Relaxed structures: F-43m ZnTe(100) on Fd-3m ZnGa2O4(100)

2 cells of ZnTe(100) on 1 of ZnGa2O4(100), with [001] along [011]; the film is strained by −3.3% and −3.3% in the plane and +3.7% along its normal. The learned potential PET-MAD placed the film on the substrate, for up to three pairs of terminations. DFT then relaxed up to 6 Å on each side of the interface, with the rest of the substrate held and the rest of the film rigid, and the same atoms of each slab alone.

The interface (18 Ga, 36 O, 12 Te and 21 Zn atoms), relaxed in r2SCAN+rVV10:
87
Lattice="5.8848 0 0 0 5.8848 0 0 0 51.84" pbc="T T F"
O 1.332 3.342 6.639
O 4.409 5.254 7.027
Ga 5.814 4.226 7.111
Zn 2.412 2.984 8.107
Ga 4.343 5.882 8.828
O 5.83 1.241 8.957
O 2.846 1.336 9.045
O 0.041 4.487 9.043
O 2.821 4.586 9.183
Ga 1.335 0.024 9.273
Zn 5.871 2.815 10.11
O 4.246 0.009 10.989
Ga 2.969 1.47 11.14
Ga 2.954 4.426 11.141
O 1.597 0.03 11.151
O 1.618 2.926 11.225
O 4.271 2.94 11.225
Zn 5.804 0 12.185
O 2.942 1.605 13.12
O 2.942 4.279 13.12
Ga 1.471 2.942 13.215
Ga 4.414 2.942 13.215
O 0 1.605 13.31
O 0 4.279 13.31
Zn 2.942 0 14.255
O 1.337 2.942 15.201
O 4.548 2.942 15.201
Ga 0 1.471 15.296
Ga 0 4.414 15.296
O 1.337 0 15.39
O 4.548 0 15.39
Zn 2.942 2.942 16.336
O 0 1.337 17.281
O 0 4.548 17.281
Ga 1.471 0 17.376
Ga 4.414 0 17.376
O 2.942 1.337 17.471
O 2.942 4.548 17.471
Zn 0 2.942 18.416
O 1.605 0 19.362
O 4.279 0 19.362
Ga 2.942 1.471 19.457
Ga 2.942 4.414 19.457
O 1.605 2.942 19.552
O 4.279 2.942 19.552
Zn 0.001 5.83 20.485
O 2.941 1.616 21.434
O 2.944 4.269 21.449
O 0.023 1.603 21.541
Ga 4.417 2.941 21.525
Ga 1.476 2.954 21.545
O 0.012 4.253 21.67
Zn 3.001 0.004 22.552
Ga 5.884 1.368 23.44
O 4.539 2.846 23.529
O 4.633 0 23.577
O 1.277 2.857 23.576
Ga 5.804 4.377 23.706
O 1.412 0.009 23.764
Zn 2.966 2.731 24.712
Ga 1.968 5.751 25.62
O 2.765 4.139 25.966
O 2.861 1.366 26.149
Te 5.587 4.851 26.407
Zn 4.138 0.842 27.542
Zn 1.749 3.535 27.554
Te 0.069 2.072 29.037
Te 2.986 5.08 29.284
Zn 4.522 3.535 30.714
Zn 1.438 0.638 30.758
Te 2.971 2.097 32.313
Te 0.028 5.039 32.313
Zn 4.442 0.625 33.891
Zn 1.499 3.568 33.891
Te 0.028 2.097 35.469
Te 2.971 5.039 35.469
Zn 1.499 0.625 37.046
Zn 4.442 3.568 37.046
Te 2.971 2.097 38.624
Te 0.028 5.039 38.624
Zn 4.454 0.608 40.198
Zn 1.485 3.582 40.197
Te 0.025 2.097 41.786
Te 2.966 5.039 41.79
Zn 1.879 1.012 43.263
Zn 4.057 3.185 43.261
Te 2.964 2.102 45.212

The strained slab of F-43m ZnTe(100) alone (12 Te and 12 Zn atoms), relaxed in r2SCAN+rVV10:
24
Lattice="5.8848 0 0 0 5.8848 0 0 0 33.6" pbc="T T F"
Te 0.012 5.043 7.04
Zn 4.823 0.247 8.995
Zn 1.101 3.97 8.996
Te 0.019 2.107 10.483
Te 2.961 5.05 10.483
Zn 1.503 0.649 12.072
Zn 4.417 3.562 12.072
Te 2.961 2.104 13.643
Te 0.019 5.047 13.643
Zn 4.432 0.633 15.221
Zn 1.49 3.576 15.221
Te 0.019 2.104 16.799
Te 2.961 5.047 16.799
Zn 1.49 0.633 18.376
Zn 4.432 3.576 18.376
Te 2.961 2.104 19.954
Te 0.019 5.047 19.954
Zn 4.445 0.616 21.528
Zn 1.475 3.59 21.526
Te 0.016 2.105 23.116
Te 2.957 5.047 23.119
Zn 1.87 1.02 24.592
Zn 4.047 3.193 24.59
Te 2.954 2.109 26.542

The interface (18 Ga, 36 O, 12 Te and 21 Zn atoms), relaxed in r2SCAN+rVV10:
87
Lattice="5.8848 0 0 0 5.8848 0 0 0 51.84" pbc="T T F"
O 1.43 2.676 6.724
O 4.224 3.878 6.744
Ga 5.842 3.439 7.087
Zn 2.922 2.997 7.78
O 0.058 4.543 8.833
O 5.827 1.24 8.882
O 2.95 1.308 9.006
Ga 4.431 5.833 9.03
Ga 1.42 0.058 9.085
O 2.896 4.616 9.088
Zn 0.006 2.873 10.011
O 1.605 0.027 11.018
Ga 2.963 1.48 11.043
O 4.273 5.873 10.989
O 1.61 2.937 11.14
O 4.279 2.945 11.137
Ga 2.927 4.418 11.061
Zn 5.872 0.001 12.126
O 2.942 1.605 13.038
O 2.942 4.279 13.038
Ga 1.471 2.942 13.133
Ga 4.414 2.942 13.133
O 0 1.605 13.228
O 0 4.279 13.228
Zn 2.942 0 14.173
O 1.337 2.942 15.118
O 4.548 2.942 15.118
Ga 0 1.471 15.213
Ga 0 4.414 15.213
O 1.337 0 15.308
O 4.548 0 15.308
Zn 2.942 2.942 16.253
O 0 1.337 17.199
O 0 4.548 17.199
Ga 1.471 0 17.294
Ga 4.414 0 17.294
O 2.942 1.337 17.389
O 2.942 4.548 17.389
Zn 0 2.942 18.334
O 1.605 0 19.279
O 4.279 0 19.279
Ga 2.942 1.471 19.374
Ga 2.942 4.414 19.374
O 1.605 2.942 19.469
O 4.279 2.942 19.469
Zn 0.001 5.83 20.403
O 2.94 1.616 21.352
Ga 4.417 2.941 21.443
O 2.944 4.268 21.367
O 0.023 1.604 21.459
Ga 1.476 2.953 21.462
O 0.012 4.252 21.588
Zn 3 0.004 22.47
Ga 5.883 1.367 23.357
O 4.539 2.845 23.447
O 4.632 -0.001 23.495
O 1.276 2.856 23.493
Ga 5.803 4.377 23.624
O 1.412 0.009 23.681
Zn 2.965 2.728 24.628
Ga 1.967 5.749 25.537
O 2.765 4.138 25.881
O 2.86 1.365 26.067
Te 5.586 4.846 26.325
Zn 4.137 0.837 27.459
Zn 1.751 3.527 27.468
Te 0.069 2.067 28.953
Te 2.986 5.073 29.199
Zn 4.523 3.53 30.63
Zn 1.438 0.631 30.673
Te 2.971 2.091 32.229
Te 0.029 5.033 32.229
Zn 4.442 0.62 33.806
Zn 1.5 3.562 33.806
Te 0.029 2.091 35.384
Te 2.971 5.033 35.384
Zn 1.5 0.62 36.962
Zn 4.442 3.562 36.962
Te 2.971 2.091 38.539
Te 0.029 5.033 38.539
Zn 4.455 0.602 40.114
Zn 1.485 3.576 40.112
Te 0.026 2.091 41.701
Te 2.967 5.033 41.705
Zn 1.88 1.006 43.178
Zn 4.057 3.179 43.176
Te 2.964 2.096 45.128

The interface (18 Ga, 36 O, 12 Te and 21 Zn atoms), relaxed in r2SCAN+rVV10:
87
Lattice="5.8848 0 0 0 5.8848 0 0 0 50.4" pbc="T T F"
O 1.332 3.342 6.913
O 4.409 5.254 7.301
Ga 5.814 4.226 7.385
Zn 2.412 2.984 8.381
Ga 4.343 5.882 9.102
O 5.83 1.241 9.231
O 2.846 1.336 9.319
O 0.041 4.487 9.317
Ga 1.335 0.024 9.547
O 2.821 4.586 9.457
Zn 5.871 2.815 10.384
O 4.246 0.009 11.262
O 1.597 0.03 11.425
Ga 2.969 1.47 11.414
Ga 2.954 4.426 11.415
O 1.618 2.926 11.499
O 4.271 2.94 11.498
Zn 5.804 0 12.459
O 2.942 1.605 13.394
O 2.942 4.279 13.394
Ga 1.471 2.942 13.489
Ga 4.414 2.942 13.489
O 0 1.605 13.584
O 0 4.279 13.584
Zn 2.942 0 14.529
O 1.337 2.942 15.474
O 4.548 2.942 15.474
Ga 0 1.471 15.569
Ga 0 4.414 15.569
O 1.337 0 15.664
O 4.548 0 15.664
Zn 2.942 2.942 16.61
Ga 1.471 0 17.65
Ga 4.414 0 17.65
O 0 1.337 17.555
O 0 4.548 17.555
O 2.942 1.337 17.745
O 2.942 4.548 17.745
Zn 0 2.942 18.69
O 1.605 0 19.636
O 4.279 0 19.636
Ga 2.942 1.471 19.731
Ga 2.942 4.414 19.731
O 1.605 2.942 19.826
O 4.279 2.942 19.826
Zn 0.001 5.826 20.763
O 2.947 1.614 21.711
O 2.945 4.275 21.723
O 0.005 1.612 21.808
Ga 1.482 2.949 21.816
Ga 4.41 2.952 21.797
O 0.009 4.238 21.935
Zn 3 0.005 22.856
Ga 5.857 1.367 23.69
O 1.316 2.841 23.837
O 4.539 2.857 23.838
O 1.35 0.007 23.937
O 4.63 5.858 23.872
Ga 5.829 4.362 23.976
Zn 2.932 2.552 24.972
O 0.16 4.587 25.849
O 3.041 0.918 25.947
Ga 1.589 5.743 25.864
Zn 4.552 5.711 26.582
Te 2.984 3.914 27.566
Te 0.267 1.499 27.711
Zn 1.492 5.552 29.11
Zn 4.446 2.607 29.341
Te 2.982 1.072 30.797
Te 0.089 4.108 30.798
Zn 1.555 2.61 32.371
Zn 4.498 5.552 32.371
Te 0.084 1.138 33.949
Te 3.026 4.081 33.949
Zn 4.498 2.61 35.526
Zn 1.555 5.552 35.526
Te 3.026 1.138 37.104
Te 0.084 4.081 37.104
Zn 1.555 2.61 38.681
Zn 4.498 5.552 38.681
Te 0.096 1.15 40.257
Te 3.015 4.069 40.259
Zn 4.497 2.607 41.852
Zn 1.556 5.553 41.85
Te 3.256 0.908 43.493
Zn 1.546 2.609 43.539
Te 5.731 4.32 43.486

The strained slab of F-43m ZnTe(100) alone (12 Te and 12 Zn atoms), relaxed in r2SCAN+rVV10:
24
Lattice="5.8848 0 0 0 5.8848 0 0 0 30.24" pbc="T T F"
Zn 4.498 5.583 7.103
Te 0.324 1.399 7.159
Te 2.798 3.871 7.158
Zn 4.5 2.633 8.797
Zn 1.556 5.575 8.797
Te 3.042 1.149 10.393
Te 0.076 4.115 10.393
Zn 1.558 2.633 11.969
Zn 4.501 5.575 11.969
Te 0.087 1.162 13.546
Te 3.03 4.104 13.546
Zn 4.501 2.633 15.124
Zn 1.558 5.575 15.124
Te 3.03 1.162 16.702
Te 0.087 4.104 16.702
Zn 1.558 2.633 18.279
Zn 4.501 5.575 18.279
Te 0.099 1.173 19.855
Te 3.018 4.093 19.857
Zn 4.501 2.631 21.449
Zn 1.559 5.576 21.448
Te 3.259 0.931 23.091
Zn 1.549 2.633 23.137
Te 5.735 4.344 23.084
